Relaxed structures from a DFT study of Sn at the Σ13 (510)[001] symmetric tilt grain boundary in bcc Mo

They can include metastable forms and reference structures, such as a clean host or a free molecule. Learned potentials proposed many of the starting structures, and made any amorphous part.

A bicrystal and its third vector (Mo125Sn), relaxed in r2SCAN:
126
Lattice="4.7262 8.0329 0.0008 -4.7262 8.0329 -0.0008 0.0044 0 26.4902" pbc="T T T"
Mo -3.15 6.82 -0.001
Mo 0.002 6.816 0
Mo 3.151 6.816 0.001
Mo -3.15 9.97 -0.001
Mo 0.001 9.969 0
Mo 3.152 9.969 0
Mo 0.002 3.773 1.272
Mo -1.573 11.806 1.271
Mo 1.578 11.808 1.271
Mo 0.002 0.574 1.608
Mo -1.574 8.607 1.608
Mo 1.577 8.609 1.608
Mo -1.573 5.626 2.196
Mo 1.577 5.626 2.198
Mo 0.002 13.659 2.197
Mo -3.149 10.489 2.977
Mo 0.002 10.49 2.981
Mo 3.153 10.49 2.981
Mo -3.149 7.409 3.461
Mo 0.002 7.409 3.459
Mo 3.153 7.409 3.46
Mo 0.002 4.346 4.178
Mo -1.573 12.379 4.178
Mo 1.578 12.378 4.175
Mo 0.001 1.222 4.741
Mo -1.572 9.255 4.741
Mo 1.577 9.258 4.744
Mo -1.574 6.181 5.334
Mo 1.578 6.184 5.337
Mo 0.003 14.214 5.335
Mo -1.574 3.088 5.999
Mo 1.578 3.088 5.987
Mo 0.003 11.121 6
Mo -3.149 8.035 6.605
Mo 0.003 8.032 6.601
Mo 3.152 8.032 6.601
Mo 0.002 4.95 7.217
Mo -1.573 12.983 7.217
Mo 1.578 12.985 7.211
Mo -0.001 1.851 7.846
Mo -1.57 9.884 7.846
Mo 1.578 9.886 7.872
Mo -1.57 6.799 8.454
Mo 1.578 6.808 8.471
Mo 0 14.833 8.455
Mo -1.574 3.689 9.041
Mo 1.578 3.684 9.012
Mo 0.003 11.722 9.041
Mo -3.148 8.636 9.721
Mo 0.009 8.654 9.736
Mo 3.146 8.654 9.736
Mo -3.149 5.559 10.241
Mo 0.005 5.581 10.248
Mo 3.15 5.581 10.248
Mo -0.018 2.424 10.926
Mo -1.555 10.457 10.925
Mo 1.577 10.434 11.017
Mo -1.548 7.447 11.585
Mo 1.579 7.466 11.642
Mo -0.021 15.481 11.586
Mo 1.576 4.282 11.935
Mo -1.586 4.249 11.976
Mo 0.01 12.282 11.975
Mo -3.145 6.139 13.245
Mo 0 6.072 13.245
Mo 3.162 6.072 13.246
Mo -0.007 9.23 13.244
Mo 3.169 9.23 13.247
Sn -3.145 9.437 13.245
Mo -1.574 4.249 14.515
Mo 0.021 12.282 14.514
Mo 1.586 4.282 14.556
Mo 1.583 7.466 14.848
Mo -1.544 7.448 14.904
Mo -0.016 15.48 14.905
Mo 1.585 10.434 15.474
Mo -0.009 2.424 15.565
Mo -1.547 10.457 15.565
Mo -3.142 5.559 16.248
Mo 0.012 5.581 16.243
Mo 3.157 5.581 16.244
Mo -3.142 8.636 16.768
Mo 0.015 8.654 16.755
Mo 3.153 8.654 16.755
Mo -1.567 3.689 17.449
Mo 0.01 11.722 17.45
Mo 1.584 3.684 17.479
Mo -1.564 6.8 18.035
Mo 1.584 6.808 18.019
Mo 0.006 14.832 18.036
Mo 0.006 1.851 18.645
Mo -1.563 9.884 18.645
Mo 1.584 9.886 18.619
Mo 0.009 4.95 19.274
Mo -1.566 12.983 19.274
Mo 1.584 12.985 19.28
Mo -3.142 8.035 19.884
Mo 0.009 8.032 19.89
Mo 3.159 8.032 19.89
Mo -1.567 3.088 20.49
Mo 1.585 3.088 20.504
Mo 0.01 11.121 20.491
Mo -1.567 6.181 21.155
Mo 1.584 6.184 21.154
Mo 0.01 14.214 21.156
Mo 0.008 1.222 21.75
Mo -1.565 9.255 21.75
Mo 1.584 9.258 21.747
Mo 0.009 4.346 22.313
Mo -1.566 12.379 22.312
Mo 1.585 12.378 22.316
Mo -3.142 7.409 23.028
Mo 0.009 7.409 23.032
Mo 3.16 7.409 23.032
Mo -3.142 10.489 23.512
Mo 0.009 10.49 23.51
Mo 3.16 10.49 23.51
Mo -1.566 5.626 24.294
Mo 1.585 5.626 24.293
Mo 0.009 13.659 24.294
Mo 0.01 0.574 24.883
Mo -1.566 8.606 24.883
Mo 1.585 8.609 24.883
Mo 0.009 3.773 25.219
Mo -1.566 11.806 25.219
Mo 1.584 11.808 25.22

A bicrystal and its third vector (Mo41Sn), relaxed in r2SCAN:
42
Lattice="3.1508 0 0.0016 -1.5754 8.0329 -0.0009 0.0135 -0.0004 26.638" pbc="T T T"
Mo 1.576 1.941 0.001
Mo 0.001 6.816 0
Mo 0.009 3.777 1.272
Mo 0.004 0.578 1.608
Mo 1.583 5.628 2.2
Mo 1.582 2.461 2.981
Mo 0.006 7.412 3.457
Mo 0.007 4.351 4.18
Mo 0.007 1.224 4.738
Mo 1.582 6.183 5.338
Mo 1.583 3.095 5.998
Mo 1.583 0.002 6.604
Mo 0.007 4.954 7.229
Mo 0.007 1.852 7.828
Mo 1.584 6.79 8.451
Mo 1.583 3.683 9.05
Mo 1.582 0.606 9.712
Mo 0.008 5.582 10.29
Mo 0.006 2.433 10.887
Mo 1.585 7.434 11.571
Mo 1.58 4.268 12.028
Sn 1.589 1.402 13.32
Mo 0.014 6.159 13.32
Mo 1.599 4.268 14.611
Mo 1.593 7.434 15.068
Mo 0.021 2.433 15.752
Mo 0.02 5.582 16.349
Mo 1.596 0.606 16.927
Mo 1.595 3.683 17.589
Mo 1.595 6.79 18.188
Mo 0.02 1.851 18.811
Mo 0.02 4.954 19.411
Mo 1.595 0.002 20.035
Mo 1.596 3.095 20.641
Mo 1.596 6.183 21.302
Mo 0.021 1.223 21.901
Mo 0.02 4.351 22.459
Mo 0.021 7.412 23.182
Mo 1.596 2.461 23.658
Mo 1.595 5.628 24.44
Mo 0.024 0.578 25.031
Mo 0.018 3.776 25.367
